Relaxed structures: Au(111) on Nb2C(0001) (anti-CdI2 structure)

The metal film is strained to fit the substrate, and the learned potential PET-MAD placed it. DFT then relaxed the substrate's upper half and the film's two nearest planes, with the rest of the film rigid.

The strained film alone (48 Au atoms), relaxed in r2SCAN+rVV10:
48
Lattice="0 5.416 0 -15.6347 0 0 0 0 28.2802" pbc="T T F"
Au -6.582 0.793 15.346
Au -1.417 0.765 15.348
Au -1.371 3.48 15.343
Au -11.793 0.772 15.354
Au -14.442 2.116 15.363
Au -9.181 2.116 15.366
Au -3.985 2.14 15.359
Au -11.818 3.477 15.372
Au -6.607 3.5 15.366
Au -14.405 4.826 15.358
Au -9.22 4.822 15.364
Au -4.003 4.833 15.359
Au -15.356 0.759 17.785
Au -10.132 0.774 17.8
Au -4.918 0.766 17.801
Au -12.748 2.117 17.794
Au -7.518 2.125 17.794
Au -2.315 2.118 17.796
Au -15.354 3.466 17.799
Au -10.149 3.479 17.794
Au -4.923 3.475 17.797
Au -12.757 4.83 17.793
Au -7.545 4.835 17.784
Au -2.32 4.824 17.792
Au -13.66 0.76 20.187
Au -8.448 0.76 20.187
Au -3.237 0.76 20.187
Au -11.054 2.114 20.187
Au -5.843 2.114 20.187
Au -0.631 2.114 20.187
Au -13.66 3.468 20.187
Au -8.448 3.468 20.187
Au -3.237 3.468 20.187
Au -11.054 4.822 20.187
Au -5.843 4.822 20.187
Au -0.631 4.822 20.187
Au -11.923 0.76 22.554
Au -6.711 0.76 22.554
Au -1.5 0.76 22.554
Au -14.528 2.114 22.554
Au -9.317 2.114 22.554
Au -4.105 2.114 22.554
Au -11.923 3.468 22.554
Au -6.711 3.468 22.554
Au -1.5 3.468 22.554
Au -14.528 4.822 22.554
Au -9.317 4.822 22.554
Au -4.105 4.822 22.554

The substrate's slab alone (20 C and 40 Nb atoms), relaxed in r2SCAN+rVV10:
60
Lattice="0 5.416 0 -15.6347 0 0 0 0 28.2802" pbc="T T F"
Nb -14.071 0.903 5.5
Nb -10.944 0.903 5.5
Nb -7.817 0.903 5.5
Nb -4.691 0.903 5.5
Nb -1.563 0.903 5.5
Nb -12.508 3.611 5.5
Nb -9.381 3.611 5.5
Nb -6.254 3.611 5.5
Nb -3.127 3.611 5.5
Nb 0 3.611 5.5
C -12.508 0 6.696
C -9.381 0 6.696
C -6.254 0 6.696
C -3.127 0 6.696
C 0 0 6.696
C -14.071 2.708 6.696
C -10.944 2.708 6.696
C -7.817 2.708 6.696
C -4.69 2.708 6.696
C -1.563 2.708 6.696
Nb -12.508 1.805 7.938
Nb -9.381 1.805 7.938
Nb -6.254 1.805 7.938
Nb -3.127 1.805 7.938
Nb 0 1.805 7.938
Nb -14.071 4.513 7.938
Nb -10.944 4.513 7.938
Nb -7.817 4.513 7.938
Nb -4.69 4.513 7.938
Nb -1.563 4.513 7.938
Nb -14.07 0.911 10.457
Nb -10.943 0.911 10.457
Nb -7.816 0.911 10.457
Nb -4.689 0.911 10.457
Nb -1.562 0.911 10.457
Nb -12.506 3.619 10.456
Nb -9.379 3.619 10.457
Nb -6.252 3.619 10.457
Nb -3.126 3.619 10.457
Nb 0.001 3.619 10.457
C -12.506 0.008 11.696
C -9.379 0.008 11.696
C -6.252 0.008 11.696
C -3.126 0.008 11.696
C 0.001 0.008 11.696
C -14.07 2.716 11.696
C -10.943 2.716 11.696
C -7.816 2.716 11.696
C -4.689 2.716 11.696
C -1.562 2.716 11.696
Nb -12.506 1.813 12.893
Nb -9.379 1.813 12.893
Nb -6.253 1.813 12.893
Nb -3.126 1.813 12.893
Nb 0.001 1.813 12.893
Nb -14.07 4.521 12.893
Nb -10.943 4.521 12.893
Nb -7.816 4.521 12.893
Nb -4.689 4.521 12.893
Nb -1.562 4.521 12.893

The strained film alone (48 Au atoms), relaxed in r2SCAN+rVV10:
48
Lattice="0 5.416 0 -15.6347 0 0 0 0 28.2802" pbc="T T F"
Au -11.742 0.58 15.049
Au -6.531 0.58 15.049
Au -1.319 0.58 15.049
Au -14.348 1.934 15.049
Au -9.137 1.934 15.049
Au -3.925 1.934 15.049
Au -11.742 3.288 15.049
Au -6.531 3.288 15.049
Au -1.319 3.288 15.049
Au -14.348 4.642 15.049
Au -9.137 4.642 15.049
Au -3.925 4.642 15.049
Au -15.263 0.579 17.489
Au -10.052 0.579 17.489
Au -4.84 0.579 17.489
Au -12.658 1.933 17.489
Au -7.446 1.933 17.489
Au -2.234 1.933 17.489
Au -15.263 3.287 17.489
Au -10.052 3.287 17.489
Au -4.84 3.287 17.489
Au -12.658 4.641 17.489
Au -7.446 4.641 17.489
Au -2.235 4.641 17.489
Au -13.554 0.582 19.876
Au -8.342 0.582 19.876
Au -3.131 0.582 19.876
Au -10.948 1.936 19.876
Au -5.737 1.936 19.876
Au -0.525 1.936 19.876
Au -13.554 3.29 19.876
Au -8.342 3.29 19.876
Au -3.131 3.29 19.876
Au -10.948 4.644 19.876
Au -5.737 4.644 19.876
Au -0.525 4.644 19.876
Au -11.817 0.582 22.243
Au -6.605 0.582 22.243
Au -1.394 0.582 22.243
Au -14.422 1.936 22.243
Au -9.211 1.936 22.243
Au -3.999 1.936 22.243
Au -11.817 3.29 22.243
Au -6.605 3.29 22.243
Au -1.394 3.29 22.243
Au -14.422 4.644 22.243
Au -9.211 4.644 22.243
Au -3.999 4.644 22.243
